Relaxed structures from a DFT study of C on As's site at the Ga core of the perfect 60° dislocation in GaAs (F-43m)

They can include metastable forms and reference structures, such as a clean host or a free molecule. Learned potentials proposed many of the starting structures, and made any amorphous part.

The defect in the dipole's cell (As287CGa288, charge +1), relaxed in r2SCAN:
576
Lattice="18.9511 -19.7375 -0.8986 22.6495 19.7375 0.508 0 0 16.0337" pbc="T T T"
As 24.827 -0.431 -0.24
As 23.024 -3.703 0.004
Ga 18.339 -2.879 -0.011
Ga 25.334 -2.86 0.007
Ga 23.188 -6.167 0.136
As 16.097 -3.753 0.079
As 20.631 -16.862 0.211
Ga 23.014 -16.024 0.206
As 23.186 -13.557 0.236
Ga 25.552 -12.761 0.25
As 25.609 -10.269 0.228
Ga 20.929 -9.451 0.22
As 20.879 -6.988 0.158
As 27.964 -6.911 0.2
Ga 16.266 -6.198 0.22
As 30.349 -3.424 0.171
Ga 16.094 -16.042 0.267
As 16.268 -13.586 0.332
Ga 18.572 -12.744 0.266
As 18.624 -10.286 0.268
Ga 27.957 -9.431 0.267
Ga 30.305 -5.979 0.266
Ga 14.054 -9.495 0.387
As 14.008 -7.067 0.389
Ga 11.646 -3.011 0.41
As 11.137 -0.638 0.381
As 11.769 -10.316 0.518
Ga 32.884 -2.729 0.485
Ga 9.478 -6.366 0.623
As 7.165 -7.046 0.73
As 9.473 -3.984 0.749
As 40.415 -0.437 0.667
As 33.483 -0.315 0.749
Ga 35.881 0.432 0.696
As 36.435 2.86 0.846
Ga 5.171 -2.855 0.879
Ga 1.186 0.437 1.049
Ga 34.405 7.006 0.968
As 5.705 -0.438 1.073
Ga 8.13 0.335 1.068
As 8.819 2.747 1.137
Ga 31.799 3.905 1.094
As 32.095 6.305 1.08
C 29.928 3.199 1.246
As 11.316 6.005 1.249
Ga 27.593 7.075 1.244
Ga 29.817 10.283 1.172
Ga 11.358 3.455 1.265
Ga 13.655 6.926 1.325
As 13.661 9.447 1.272
As 27.527 9.494 1.267
Ga 16.006 10.272 1.348
Ga 25.337 13.583 1.343
Ga 25.471 3.722 1.435
As 18.413 6.151 1.41
As 25.336 6.178 1.362
Ga 20.721 6.978 1.408
As 20.676 9.441 1.378
Ga 22.982 10.277 1.354
As 23.032 12.735 1.382
As 16.067 12.76 1.352
Ga 18.426 13.556 1.395
As 25.507 16.038 1.423
As 14.449 -0.537 1.544
As 16.262 2.837 1.463
As 23.225 2.858 1.517
Ga 18.569 3.685 1.495
As 18.621 16.021 1.458
Ga 20.993 16.861 1.466
As 21.371 -0.437 1.745
As 28.362 -0.243 1.734
Ga 16.682 0.389 1.665
Ga 23.635 0.419 1.727
Ga 30.208 1.33 1.84
As 19.523 -3.711 2.016
Ga 21.805 -2.878 1.977
As 26.642 -3.606 2.05
Ga 14.934 -2.922 2.064
Ga 28.991 -2.678 2.091
Ga 19.518 -16.025 2.222
Ga 22.038 -12.729 2.24
As 22.099 -10.26 2.227
Ga 24.432 -9.438 2.221
As 17.424 -7.01 2.225
As 24.407 -6.956 2.155
Ga 19.704 -6.168 2.153
Ga 26.738 -6.098 2.177
As 17.179 -16.886 2.261
As 19.706 -13.564 2.264
Ga 15.173 -12.728 2.346
As 29.121 -10.314 2.29
Ga 17.483 -9.458 2.275
As 31.48 -6.882 2.3
As 15.199 -10.293 2.377
Ga 12.874 -6.263 2.409
As 12.749 -3.849 2.394
Ga 10.641 -9.521 2.542
Ga 33.857 -6.117 2.451
As 34.011 -3.634 2.504
As 10.618 -7.122 2.6
Ga 36.443 -2.864 2.567
As 36.95 -0.431 2.69
Ga 39.331 0.415 2.679
Ga 32.42 0.774 2.723
Ga 6.077 -6.207 2.758
Ga 8.462 -3.09 2.794
Ga 35.406 3.802 2.842
As 6.161 -3.775 2.86
Ga 28.942 3.849 2.894
As 2.264 -0.416 3.048
As 33.121 3.109 2.964
As 35.534 6.218 2.951
As 9.046 -0.723 3.095
Ga 4.642 0.437 3.076
As 5.196 2.865 3.107
Ga 7.648 3.624 3.136
Ga 30.995 7.127 3.088
As 7.758 6.116 3.16
As 28.744 6.259 3.211
Ga 10.14 6.895 3.232
As 30.967 9.525 3.157
As 12.671 2.709 3.308
Ga 12.491 10.325 3.254
Ga 26.403 10.298 3.287
As 26.431 12.737 3.334
Ga 13.149 0.241 3.427
As 26.712 2.955 3.401
Ga 14.995 3.639 3.424
As 14.883 6.124 3.354
As 21.894 6.157 3.417
Ga 17.213 6.965 3.4
Ga 24.179 6.999 3.36
As 17.185 9.443 3.362
As 24.12 9.451 3.352
Ga 19.514 10.261 3.381
As 19.576 12.728 3.398
Ga 21.905 13.561 3.395
Ga 24.433 16.886 3.442
As 19.778 2.858 3.526
Ga 22.059 3.7 3.502
As 22.099 16.021 3.462
As 17.904 -0.441 3.716
Ga 20.171 0.411 3.71
Ga 27.077 0.531 3.676
As 24.853 -0.412 3.765
As 23.031 -3.695 4.01
Ga 18.341 -2.875 3.997
Ga 25.342 -2.848 4.008
Ga 23.192 -6.161 4.141
As 16.1 -3.749 4.088
As 20.63 -16.862 4.22
Ga 23.013 -16.024 4.214
As 23.186 -13.556 4.244
As 25.61 -10.269 4.235
Ga 20.93 -9.448 4.227
As 20.882 -6.985 4.165
As 27.964 -6.909 4.206
Ga 16.271 -6.191 4.228
As 30.342 -3.419 4.177
Ga 16.082 -16.041 4.269
As 16.266 -13.585 4.337
Ga 25.552 -12.761 4.257
Ga 18.571 -12.743 4.273
As 18.624 -10.284 4.274
Ga 27.957 -9.43 4.273
Ga 30.305 -5.976 4.268
Ga 14.068 -9.481 4.396
As 14.014 -7.057 4.397
Ga 11.646 -3.013 4.418
As 11.137 -0.639 4.389
As 11.785 -10.289 4.527
Ga 32.864 -2.713 4.491
Ga 9.478 -6.369 4.631
As 7.164 -7.05 4.74
As 40.415 -0.437 4.673
As 33.414 -0.276 4.692
Ga 35.842 0.45 4.679
As 9.473 -3.986 4.757
As 36.411 2.873 4.832
Ga 5.172 -2.855 4.889
Ga 32.129 3.957 5.02
Ga 34.433 7.041 4.975
As 5.704 -0.438 5.083
Ga 8.129 0.335 5.077
Ga 1.186 0.436 5.057
As 8.818 2.747 5.146
As 29.883 3.114 5.091
As 32.124 6.351 5.076
Ga 27.592 7.033 5.234
Ga 29.818 10.28 5.181
Ga 11.359 3.456 5.274
As 11.317 6.006 5.257
Ga 13.655 6.926 5.334
As 13.661 9.447 5.28
As 27.537 9.465 5.264
Ga 25.513 3.742 5.396
As 18.414 6.151 5.418
As 25.329 6.184 5.364
Ga 20.723 6.978 5.415
As 20.676 9.441 5.387
Ga 16.007 10.272 5.356
Ga 22.982 10.275 5.363
As 23.033 12.734 5.391
As 16.067 12.761 5.36
Ga 18.427 13.556 5.404
Ga 25.337 13.583 5.354
As 25.507 16.038 5.433
As 16.261 2.837 5.472
As 23.259 2.866 5.507
Ga 18.568 3.686 5.505
As 18.62 16.022 5.466
Ga 20.993 16.86 5.474
As 14.449 -0.536 5.552
As 28.281 -0.351 5.75
Ga 16.682 0.389 5.674
Ga 23.645 0.424 5.727
As 21.38 -0.432 5.751
As 19.526 -3.709 6.023
Ga 21.808 -2.875 5.983
As 26.613 -3.649 6.059
Ga 14.934 -2.921 6.073
Ga 28.959 -2.755 6.112
Ga 30.262 0.933 6.057
Ga 19.512 -16.026 6.227
Ga 22.034 -12.733 6.247
As 22.093 -10.266 6.235
Ga 24.426 -9.449 6.228
As 17.425 -7.009 6.233
As 24.394 -6.972 6.163
Ga 19.706 -6.166 6.161
Ga 26.723 -6.129 6.186
As 17.17 -16.884 6.264
As 19.702 -13.566 6.272
As 29.12 -10.313 6.297
Ga 17.485 -9.459 6.283
As 31.479 -6.88 6.305
Ga 15.174 -12.731 6.355
As 15.2 -10.295 6.386
Ga 12.874 -6.262 6.418
As 12.749 -3.849 6.403
Ga 33.855 -6.112 6.454
As 34.011 -3.624 6.5
Ga 10.641 -9.521 6.553
As 10.616 -7.122 6.61
Ga 36.442 -2.857 6.57
As 36.931 -0.42 6.674
Ga 39.319 0.418 6.676
Ga 6.078 -6.209 6.767
Ga 8.463 -3.091 6.802
Ga 32.547 0.729 6.797
As 6.162 -3.778 6.869
Ga 35.438 3.788 6.87
As 33.151 3.085 7.008
As 35.533 6.211 6.96
As 9.046 -0.724 7.103
As 2.264 -0.418 7.057
Ga 4.641 0.437 7.085
As 5.193 2.865 7.116
Ga 7.646 3.624 7.144
Ga 31.005 7.111 7.104
Ga 28.784 3.889 7.157
As 7.758 6.116 7.168
As 28.729 6.297 7.244
Ga 10.139 6.895 7.239
As 30.968 9.514 7.165
As 12.673 2.71 7.318
Ga 12.491 10.326 7.261
Ga 26.41 10.283 7.286
As 26.435 12.725 7.338
Ga 13.149 0.241 7.436
As 26.615 2.907 7.435
Ga 14.997 3.639 7.434
As 14.885 6.124 7.363
As 21.897 6.155 7.425
Ga 17.215 6.965 7.409
Ga 24.18 6.998 7.375
As 17.186 9.443 7.37
As 24.123 9.448 7.36
Ga 19.516 10.26 7.391
As 19.576 12.728 7.407
Ga 21.905 13.561 7.404
As 19.792 2.859 7.529
Ga 22.077 3.699 7.5
As 22.099 16.021 7.47
Ga 24.433 16.884 7.452
As 17.907 -0.44 7.723
Ga 20.174 0.411 7.716
Ga 27.06 0.489 7.71
As 24.833 -0.433 7.778
As 23.021 -3.705 8.02
Ga 18.342 -2.875 8.005
Ga 25.332 -2.869 8.02
As 16.101 -3.748 8.096
As 20.622 -16.861 8.228
Ga 23.008 -16.025 8.222
As 25.607 -10.273 8.243
Ga 20.929 -9.452 8.237
As 20.877 -6.989 8.174
As 27.961 -6.918 8.215
Ga 16.272 -6.191 8.236
Ga 23.187 -6.17 8.151
As 30.341 -3.435 8.192
Ga 16.098 -16.04 8.286
As 16.267 -13.584 8.349
As 23.183 -13.558 8.252
Ga 25.55 -12.764 8.266
Ga 18.572 -12.743 8.283
As 18.623 -10.285 8.284
Ga 27.955 -9.437 8.282
Ga 30.304 -5.989 8.28
Ga 14.07 -9.481 8.404
As 14.014 -7.057 8.406
Ga 11.645 -3.012 8.427
As 11.137 -0.639 8.398
As 11.786 -10.29 8.536
Ga 32.876 -2.739 8.504
Ga 9.477 -6.368 8.641
As 7.166 -7.054 8.748
As 40.406 -0.432 8.675
Ga 35.896 0.44 8.707
As 9.473 -3.986 8.766
As 33.492 -0.318 8.752
Ga 5.172 -2.857 8.896
As 36.437 2.866 8.862
Ga 32.129 3.966 9.046
Ga 34.441 7.04 8.986
As 5.704 -0.439 9.09
Ga 8.129 0.334 9.085
Ga 1.179 0.439 9.061
As 32.129 6.355 9.095
As 8.818 2.746 9.154
As 29.89 3.12 9.198
Ga 29.821 10.274 9.191
Ga 11.358 3.456 9.281
As 11.317 6.006 9.265
Ga 13.655 6.926 9.342
Ga 27.58 7.056 9.272
As 13.66 9.448 9.287
As 27.532 9.479 9.284
Ga 25.476 3.732 9.443
As 18.418 6.15 9.427
As 25.327 6.178 9.38
Ga 20.728 6.975 9.426
As 20.68 9.439 9.396
Ga 16.005 10.274 9.363
Ga 22.986 10.272 9.373
As 23.035 12.732 9.4
As 16.065 12.764 9.365
Ga 18.425 13.56 9.41
Ga 25.342 13.571 9.362
As 25.509 16.029 9.44
As 16.271 2.838 9.481
As 23.233 2.856 9.531
Ga 18.582 3.685 9.513
As 18.618 16.027 9.47
Ga 20.991 16.864 9.48
As 14.45 -0.536 9.56
Ga 16.684 0.39 9.682
Ga 23.635 0.415 9.743
As 21.371 -0.439 9.761
As 28.276 -0.364 9.773
As 19.521 -3.713 10.032
Ga 21.803 -2.881 9.994
As 26.609 -3.658 10.07
Ga 14.934 -2.921 10.081
Ga 28.956 -2.771 10.125
Ga 30.267 0.901 10.072
Ga 19.51 -16.027 10.242
As 22.091 -10.268 10.244
Ga 24.424 -9.453 10.238
As 17.423 -7.012 10.242
As 24.391 -6.977 10.172
Ga 19.703 -6.17 10.17
Ga 26.721 -6.137 10.196
As 17.168 -16.884 10.287
As 19.701 -13.567 10.283
Ga 22.033 -12.735 10.257
As 29.12 -10.317 10.306
Ga 17.483 -9.461 10.293
As 31.479 -6.887 10.317
Ga 15.171 -12.734 10.367
As 15.198 -10.297 10.396
Ga 12.874 -6.263 10.427
As 12.749 -3.85 10.412
Ga 33.856 -6.122 10.466
As 34.015 -3.637 10.518
Ga 10.641 -9.523 10.563
As 10.617 -7.124 10.619
Ga 36.448 -2.863 10.583
As 36.957 -0.429 10.705
Ga 39.335 0.417 10.694
Ga 6.078 -6.21 10.775
Ga 8.462 -3.092 10.811
Ga 32.561 0.723 10.806
As 6.161 -3.778 10.877
Ga 35.436 3.784 10.889
As 33.148 3.081 11.028
As 35.531 6.207 10.974
As 9.045 -0.724 11.112
As 2.261 -0.416 11.06
Ga 4.639 0.437 11.09
As 5.193 2.865 11.122
Ga 31.004 7.105 11.131
Ga 7.646 3.623 11.151
As 7.757 6.114 11.176
Ga 10.139 6.893 11.248
As 30.968 9.509 11.176
As 12.673 2.71 11.324
Ga 28.786 3.89 11.277
As 28.726 6.298 11.27
Ga 12.49 10.321 11.271
Ga 26.412 10.278 11.315
Ga 13.149 0.241 11.443
Ga 14.998 3.639 11.439
As 14.884 6.124 11.37
As 21.899 6.153 11.439
Ga 17.214 6.966 11.415
Ga 24.183 6.994 11.393
As 17.185 9.444 11.376
As 24.124 9.445 11.373
Ga 19.515 10.261 11.397
As 19.575 12.729 11.412
As 26.435 12.722 11.354
Ga 21.905 13.562 11.41
As 19.796 2.859 11.548
As 26.615 2.902 11.462
Ga 22.083 3.696 11.534
As 22.098 16.022 11.475
Ga 24.433 16.885 11.455
As 17.905 -0.441 11.733
Ga 20.171 0.41 11.727
Ga 27.055 0.482 11.735
As 24.827 -0.437 11.788
As 23.018 -3.709 12.029
Ga 18.341 -2.876 12.014
Ga 25.328 -2.873 12.031
As 16.099 -3.75 12.105
As 20.631 -16.863 12.236
Ga 23.013 -16.026 12.23
Ga 20.926 -9.454 12.246
As 20.875 -6.992 12.183
As 27.961 -6.92 12.225
Ga 16.27 -6.193 12.245
Ga 23.185 -6.173 12.16
As 30.34 -3.438 12.202
Ga 16.077 -16.043 12.306
As 23.185 -13.559 12.261
Ga 25.551 -12.764 12.274
Ga 18.569 -12.746 12.293
As 18.62 -10.288 12.294
As 25.607 -10.274 12.252
Ga 27.956 -9.438 12.291
Ga 30.304 -5.991 12.29
As 16.263 -13.587 12.36
Ga 14.066 -9.485 12.414
As 14.013 -7.06 12.415
Ga 11.645 -3.013 12.435
As 11.137 -0.639 12.406
As 11.783 -10.295 12.546
Ga 32.878 -2.738 12.516
Ga 9.477 -6.37 12.649
As 40.418 -0.437 12.689
Ga 35.894 0.442 12.722
As 7.164 -7.053 12.756
As 9.472 -3.987 12.774
As 33.491 -0.317 12.769
Ga 5.171 -2.855 12.904
As 36.406 2.87 12.895
Ga 34.428 7.034 12.998
As 5.703 -0.437 13.097
Ga 8.129 0.336 13.093
Ga 1.187 0.436 13.072
Ga 32.119 3.94 13.082
As 32.122 6.338 13.117
As 8.818 2.747 13.162
Ga 29.817 10.276 13.2
As 29.872 3.142 13.328
Ga 11.359 3.456 13.289
As 11.316 6.006 13.274
Ga 27.599 7.019 13.321
As 13.66 9.446 13.297
As 27.539 9.455 13.308
As 18.414 6.151 13.435
As 25.332 6.175 13.398
Ga 13.655 6.925 13.35
Ga 20.724 6.978 13.434
As 20.676 9.441 13.403
Ga 16.006 10.27 13.372
Ga 22.982 10.275 13.381
As 23.032 12.735 13.406
As 16.068 12.758 13.376
Ga 18.427 13.555 13.419
Ga 25.337 13.583 13.367
As 25.506 16.038 13.447
As 16.262 2.836 13.488
Ga 18.57 3.685 13.52
Ga 25.532 3.734 13.496
As 18.624 16.021 13.481
Ga 20.995 16.861 13.489
As 14.448 -0.537 13.569
As 23.271 2.864 13.558
Ga 16.682 0.388 13.69
As 21.372 -0.436 13.77
As 28.264 -0.366 13.788
Ga 23.635 0.419 13.755
As 19.522 -3.713 14.041
Ga 21.804 -2.879 14.004
As 26.607 -3.659 14.08
Ga 14.933 -2.923 14.09
Ga 28.952 -2.766 14.13
Ga 30.265 0.89 14.057
Ga 19.518 -16.027 14.246
Ga 24.425 -9.452 14.246
As 24.391 -6.976 14.181
Ga 19.703 -6.17 14.18
Ga 26.72 -6.135 14.204
As 17.18 -16.887 14.288
As 19.704 -13.567 14.29
Ga 22.035 -12.734 14.265
As 22.093 -10.268 14.252
As 29.12 -10.314 14.316
Ga 17.48 -9.463 14.303
As 17.422 -7.014 14.251
As 31.48 -6.884 14.328
Ga 15.164 -12.739 14.377
As 15.194 -10.302 14.405
Ga 12.872 -6.264 14.435
As 12.748 -3.851 14.42
Ga 33.858 -6.122 14.475
As 34.02 -3.639 14.526
Ga 10.637 -9.526 14.571
As 10.616 -7.126 14.628
Ga 36.451 -2.864 14.59
As 36.959 -0.431 14.714
Ga 39.336 0.414 14.702
Ga 6.077 -6.206 14.782
Ga 8.463 -3.09 14.818
Ga 32.553 0.726 14.822
As 6.161 -3.775 14.884
Ga 35.372 3.776 14.925
As 35.522 6.199 14.983
As 9.046 -0.722 15.12
As 2.264 -0.416 15.073
Ga 4.642 0.438 15.101
As 5.196 2.865 15.132
As 33.072 3.093 15.111
Ga 30.98 7.112 15.144
Ga 7.648 3.624 15.161
As 7.758 6.115 15.185
As 30.964 9.513 15.182
As 12.671 2.709 15.333
As 28.742 6.214 15.307
Ga 10.139 6.894 15.257
Ga 12.491 10.323 15.28
Ga 26.404 10.298 15.309
Ga 14.995 3.639 15.448
As 14.883 6.124 15.379
As 21.895 6.156 15.444
Ga 17.213 6.965 15.424
Ga 24.18 6.997 15.403
As 17.184 9.443 15.386
As 24.121 9.45 15.378
Ga 19.514 10.261 15.406
As 19.576 12.728 15.423
As 26.431 12.736 15.356
Ga 21.904 13.562 15.419
Ga 13.149 0.241 15.452
As 19.782 2.857 15.549
As 26.697 2.924 15.514
Ga 22.064 3.698 15.528
As 22.099 16.022 15.486
Ga 24.433 16.886 15.466
Ga 28.964 3.778 15.63
As 17.903 -0.443 15.741
Ga 20.17 0.409 15.735
Ga 27.05 0.498 15.761
